Relaxed crystal structures

Tm2TiO5 (Pnma), relaxed in r2SCAN:
{"group": "Pnma", "cell": {"a": 10.179, "b": 3.62, "c": 11.119}, "sites": [["Tm", "4c", 0.1197, 0.25, 0.2248], ["Tm", "4c", 0.1355, 0.25, 0.5562], ["Ti", "4c", 0.1701, 0.25, 0.8828], ["O", "4c", 0.2252, 0.25, 0.0457], ["O", "4c", 0.2518, 0.25, 0.7295], ["O", "4c", 0.2631, 0.25, 0.3855], ["O", "4c", 0.4947, 0.25, 0.1054], ["O", "4c", 0.5003, 0.25, 0.653]]}
